Relaxed structures from a DFT study of a regular B-N bond near the interface of h-BN on monolayer WSe2

They can include metastable forms and reference structures, such as a clean host or a free molecule. Learned potentials proposed many of the starting structures, and made any amorphous part.

A reaction's end (B84H2N84Se32W16), relaxed in HSE06+D3(BJ):
218
Lattice="13.1978 0 0 0 11.4296 0 0 0 16.7688" pbc="T T T"
Se 1.312 1.06 1.548
Se 4.618 1.066 1.542
Se 7.92 1.057 1.544
Se 2.963 3.928 1.541
Se 6.276 3.922 1.54
Se 9.573 3.927 1.544
Se 12.868 3.924 1.548
Se 1.315 6.787 1.548
Se 4.617 6.78 1.544
Se 7.925 6.786 1.546
Se 2.97 9.634 1.547
Se 6.269 9.637 1.545
Se 11.22 1.067 1.55
Se 11.218 6.779 1.552
Se 9.575 9.635 1.55
Se 12.865 9.639 1.552
W 2.969 0.112 3.19
W 6.268 0.112 3.189
W 9.572 0.111 3.196
W 12.865 0.112 3.199
W 1.319 2.969 3.191
W 4.619 2.974 3.182
W 7.925 2.966 3.185
W 11.22 2.973 3.196
W 2.967 5.832 3.188
W 6.273 5.83 3.186
W 9.569 5.828 3.196
W 12.87 5.828 3.199
W 1.32 8.688 3.199
W 4.621 8.684 3.193
W 7.921 8.688 3.196
W 11.22 8.683 3.202
Se 1.32 1.064 4.84
Se 4.618 1.07 4.827
Se 7.915 1.063 4.835
Se 11.217 1.069 4.847
Se 2.968 3.929 4.827
Se 6.276 3.92 4.819
Se 9.566 3.922 4.842
Se 12.872 3.92 4.844
Se 1.323 6.782 4.844
Se 4.618 6.776 4.835
Se 7.917 6.783 4.84
Se 11.216 6.775 4.848
Se 2.975 9.639 4.843
Se 6.267 9.64 4.841
Se 9.57 9.637 4.847
Se 12.868 9.639 4.851
N 5.924 2.131 7.923
B 4.506 1.859 7.979
N 3.558 2.95 7.963
B 6.391 3.498 7.961
B 4.031 4.316 7.983
N 5.447 4.593 7.956
N 4.034 0.505 8.127
B 6.862 1.049 8.086
B 2.149 2.68 8.113
N 7.802 3.769 8.092
N 3.091 5.402 8.102
B 5.917 5.946 8.117
B 2.62 0.233 8.201
B 9.215 0.233 8.249
B 0.264 1.049 8.244
N 1.679 1.323 8.212
N 8.273 1.322 8.194
N 12.518 2.137 8.242
B 8.745 2.681 8.173
N 10.159 2.952 8.234
B 12.989 3.497 8.225
N 1.206 3.769 8.167
B 10.631 4.313 8.24
B 1.677 5.13 8.171
B 8.273 5.129 8.168
N 9.687 5.402 8.227
N 7.33 6.216 8.19
B 3.562 6.762 8.178
N 4.976 7.033 8.204
B 7.802 7.577 8.234
N 2.62 7.85 8.231
B 5.447 8.394 8.229
N 6.861 8.667 8.239
B 3.09 9.212 8.235
N 4.505 9.485 8.222
B 7.331 10.029 8.221
B 4.976 10.845 8.167
N 6.39 11.118 8.155
N 10.63 0.504 8.274
B 11.102 1.864 8.254
N 12.045 4.586 8.258
B 12.517 5.946 8.274
N 0.734 6.216 8.252
B 10.16 6.762 8.261
N 11.575 7.035 8.295
B 1.205 7.578 8.254
N 9.217 7.851 8.253
B 12.046 8.395 8.283
N 0.263 8.667 8.276
B 9.688 9.212 8.261
N 11.103 9.484 8.271
B 0.734 10.029 8.264
N 2.148 10.303 8.251
N 8.744 10.302 8.252
B 11.574 10.845 8.271
N 12.989 11.118 8.262
H 4.639 3.076 9.926
H 5.325 3.337 9.957
N 9.192 0.237 11.634
B 10.607 0.508 11.614
N 0.241 1.053 11.638
N 11.079 1.869 11.618
B 12.495 2.141 11.629
B 10.136 2.957 11.645
N 12.967 3.501 11.641
N 10.608 4.317 11.628
B 12.023 4.589 11.623
B 9.664 5.405 11.641
N 12.495 5.949 11.614
B 0.712 6.221 11.645
N 10.136 6.766 11.609
B 11.551 7.038 11.602
N 1.182 7.582 11.63
N 7.779 7.581 11.639
B 9.193 7.854 11.613
N 12.023 8.399 11.596
B 0.239 8.671 11.609
B 6.837 8.671 11.644
N 3.067 9.215 11.648
N 9.664 9.216 11.601
B 11.079 9.488 11.596
N 0.711 10.033 11.616
N 7.307 10.033 11.643
B 8.722 10.305 11.624
N 11.551 10.849 11.599
B 12.966 11.121 11.614
N 2.597 0.236 11.711
B 1.654 1.324 11.708
B 8.25 1.325 11.704
N 8.722 2.685 11.705
B 1.183 3.773 11.707
N 1.654 5.133 11.708
N 8.251 5.133 11.704
B 7.308 6.221 11.704
N 3.538 6.765 11.712
B 4.952 7.037 11.713
B 2.596 7.854 11.656
N 5.423 8.398 11.658
B 4.481 9.488 11.667
B 2.125 10.305 11.651
N 4.952 10.849 11.716
B 6.365 11.122 11.71
B 4.01 0.507 11.793
N 6.836 1.053 11.772
N 2.127 2.685 11.774
B 7.78 3.773 11.784
B 3.067 5.405 11.788
N 5.894 5.948 11.771
N 4.479 1.862 11.941
B 5.895 2.138 11.905
B 3.536 2.956 11.909
N 6.372 3.502 11.931
N 4.005 4.322 11.937
B 5.423 4.592 11.904
B 9.197 0.233 14.946
N 10.61 0.504 14.939
B 12.496 5.948 14.941
N 11.554 7.036 14.92
B 12.025 8.396 14.936
N 0.242 8.668 14.949
N 11.083 9.485 14.948
B 11.553 10.846 14.95
B 2.598 0.232 14.975
N 4.011 0.503 15.001
B 0.242 1.049 14.964
B 6.842 1.049 15.006
N 1.656 1.322 14.961
N 8.255 1.322 14.96
B 4.484 1.864 15.029
B 11.083 1.864 14.958
N 5.899 2.137 15.046
N 12.497 2.138 14.971
B 2.127 2.681 15
B 8.727 2.681 14.982
N 3.541 2.952 15.034
N 10.141 2.953 14.967
B 6.369 3.499 15.037
B 12.968 3.498 14.978
N 1.184 3.77 15.001
N 7.784 3.77 15.019
B 4.011 4.315 15.034
B 10.611 4.314 14.968
N 5.425 4.588 15.03
N 12.024 4.587 14.956
B 1.655 5.131 14.998
B 8.255 5.131 14.994
N 3.069 5.404 15.026
N 9.669 5.404 14.977
B 5.897 5.948 14.99
N 0.712 6.218 14.957
N 7.311 6.218 14.976
B 3.541 6.764 14.995
B 10.141 6.764 14.952
N 4.955 7.036 14.967
B 1.184 7.579 14.965
B 7.783 7.579 14.968
N 2.598 7.852 14.988
N 9.197 7.852 14.961
B 5.427 8.396 14.975
N 6.841 8.668 14.97
B 3.069 9.213 14.986
B 9.668 9.213 14.954
N 4.484 9.484 14.993
B 0.712 10.029 14.96
B 7.312 10.029 14.977
N 2.125 10.302 14.969
N 8.725 10.302 14.954
B 4.955 10.845 15.003
N 6.369 11.118 15.006
N 12.968 11.118 14.962

A reaction's end (B84H2N84Se32W16), relaxed in HSE06+D3(BJ):
218
Lattice="13.1978 0 0 0 11.4296 0 0 0 16.7688" pbc="T T T"
Se 2.431 0.887 1.562
Se 5.73 0.896 1.572
Se 9.029 0.892 1.575
Se 12.324 0.891 1.565
Se 0.777 3.744 1.565
Se 4.084 3.744 1.571
Se 7.377 3.744 1.588
Se 10.672 3.746 1.575
Se 2.431 6.602 1.563
Se 5.735 6.597 1.573
Se 9.024 6.602 1.575
Se 12.326 6.6 1.565
Se 0.777 9.461 1.56
Se 4.08 9.459 1.563
Se 7.379 9.463 1.567
Se 10.674 9.46 1.568
W 2.43 2.792 3.21
W 5.727 2.794 3.23
W 9.028 2.793 3.23
W 12.328 2.793 3.216
W 4.079 5.649 3.217
W 7.38 5.649 3.229
W 0.781 5.651 3.211
W 10.679 5.653 3.219
W 2.428 8.509 3.208
W 5.73 8.507 3.212
W 9.027 8.51 3.217
W 12.329 8.507 3.211
W 0.779 11.366 3.209
W 4.079 11.365 3.21
W 7.378 11.366 3.217
W 10.68 11.365 3.216
Se 2.428 0.887 4.856
Se 5.724 0.883 4.864
Se 9.03 0.881 4.867
Se 12.331 0.889 4.862
Se 0.782 3.745 4.858
Se 4.07 3.745 4.866
Se 7.376 3.744 4.888
Se 10.683 3.748 4.868
Se 2.427 6.608 4.857
Se 5.725 6.606 4.865
Se 9.031 6.609 4.868
Se 12.333 6.604 4.861
Se 0.779 9.461 4.857
Se 4.076 9.459 4.855
Se 7.375 9.46 4.862
Se 10.681 9.459 4.861
N 3.62 0.55 8.132
B 6.427 1.109 8.136
B 4.103 1.912 8.11
N 5.503 2.172 8.086
B 3.627 4.381 8.115
N 5.023 4.662 8.085
N 2.67 5.463 8.143
B 5.487 5.99 8.128
N 4.559 7.097 8.139
N 5.98 11.165 8.141
B 2.211 0.286 8.19
B 8.81 0.285 8.205
N 10.225 0.56 8.228
B 13.057 1.104 8.233
N 1.268 1.377 8.219
N 7.865 1.377 8.205
B 10.705 1.913 8.216
N 12.112 2.193 8.231
B 1.748 2.739 8.217
N 3.154 3.009 8.166
N 9.755 3.005 8.216
B 12.585 3.554 8.245
B 10.229 4.371 8.226
N 11.635 4.643 8.238
B 1.266 5.188 8.212
N 9.282 5.464 8.215
B 12.108 6.006 8.234
N 0.32 6.277 8.229
N 6.924 6.274 8.192
B 3.147 6.821 8.158
B 9.756 6.832 8.212
N 11.165 7.095 8.235
B 0.794 7.637 8.225
B 7.393 7.641 8.19
N 2.204 7.911 8.205
N 8.808 7.911 8.213
B 5.032 8.451 8.187
N 6.45 8.722 8.187
N 13.048 8.725 8.246
B 2.679 9.268 8.219
B 9.281 9.273 8.235
N 4.093 9.538 8.225
B 0.326 10.085 8.24
B 6.92 10.084 8.177
N 1.737 10.356 8.222
N 8.338 10.358 8.205
B 4.564 10.897 8.166
N 12.581 11.174 8.247
B 8.365 2.7 8.272
N 0.796 3.826 8.256
B 7.878 5.232 8.267
B 11.637 8.456 8.256
N 10.694 9.543 8.277
B 11.169 10.9 8.254
N 7.426 3.833 8.603
B 5.845 3.529 8.652
H 7.603 3.869 9.615
H 5.608 3.484 9.827
N 2.319 0.313 11.611
B 10.328 0.583 11.626
N 13.158 1.129 11.595
B 1.376 1.401 11.613
N 10.799 1.945 11.631
B 12.215 2.216 11.609
N 1.848 2.761 11.64
N 12.687 3.577 11.607
B 0.906 3.849 11.618
B 11.745 4.665 11.619
N 1.377 5.209 11.617
N 12.215 6.025 11.599
B 0.434 6.297 11.596
N 3.261 6.841 11.637
N 9.856 6.841 11.628
B 11.272 7.114 11.602
N 0.903 7.658 11.587
N 7.5 7.657 11.649
B 2.318 7.93 11.6
B 8.913 7.931 11.628
N 5.145 8.473 11.622
N 11.743 8.475 11.586
B 6.557 8.748 11.629
B 13.158 8.747 11.582
N 2.788 9.292 11.593
N 9.385 9.291 11.606
B 4.202 9.564 11.611
B 10.8 9.564 11.595
N 0.431 10.109 11.58
N 7.028 10.11 11.628
B 1.847 10.382 11.59
B 8.442 10.38 11.627
N 4.674 10.926 11.639
N 11.271 10.925 11.595
B 12.686 11.197 11.588
N 8.913 0.313 11.65
B 3.733 0.587 11.662
B 7.97 1.397 11.729
B 3.263 3.033 11.717
B 9.858 3.033 11.686
N 10.328 4.393 11.659
B 2.792 5.48 11.664
B 9.387 5.482 11.684
N 5.616 6.023 11.749
B 7.026 6.3 11.727
B 4.674 7.112 11.663
B 6.086 11.2 11.667
N 6.557 1.131 11.751
N 4.205 1.946 11.754
B 5.617 2.221 11.844
N 8.441 2.763 11.761
N 3.734 4.393 11.754
B 5.147 4.662 11.843
N 7.971 5.207 11.76
B 7.496 3.848 11.892
N 6.092 3.578 12.012
N 0.914 3.849 14.931
B 11.754 8.476 14.931
N 13.168 8.747 14.936
B 2.799 9.292 14.948
N 4.213 9.564 14.934
N 10.812 9.564 14.917
B 0.442 10.107 14.944
B 11.284 10.924 14.94
N 12.697 11.196 14.942
B 2.328 0.311 14.968
B 8.926 0.311 14.984
N 3.742 0.583 14.989
N 10.341 0.583 14.969
B 6.569 1.127 15.012
B 13.168 1.127 14.954
N 1.384 1.4 14.958
N 7.983 1.4 15
B 4.212 1.944 15.011
B 10.812 1.944 14.974
N 5.626 2.217 15.034
N 12.226 2.217 14.961
B 1.856 2.76 14.959
B 8.455 2.76 14.995
N 3.269 3.032 14.996
N 9.869 3.032 14.983
B 6.098 3.578 15.019
B 12.698 3.577 14.952
N 7.513 3.85 14.995
B 3.741 4.393 15.008
B 10.341 4.393 14.981
N 5.156 4.667 15.034
N 11.755 4.666 14.966
B 1.385 5.209 14.955
B 7.984 5.209 14.999
N 2.799 5.481 14.982
N 9.399 5.481 14.986
B 5.626 6.027 15.015
B 12.226 6.027 14.959
N 0.443 6.298 14.956
N 7.042 6.298 15.008
B 3.269 6.842 14.979
B 9.869 6.843 14.972
N 4.683 7.115 14.987
N 11.282 7.115 14.95
B 0.913 7.659 14.953
B 7.512 7.659 14.989
N 2.327 7.932 14.961
N 8.926 7.932 14.974
B 5.154 8.475 14.963
N 6.569 8.746 14.974
B 9.399 9.292 14.954
B 7.041 10.107 14.981
N 1.857 10.38 14.954
N 8.456 10.381 14.976
B 4.684 10.924 14.97
N 6.098 11.195 14.99
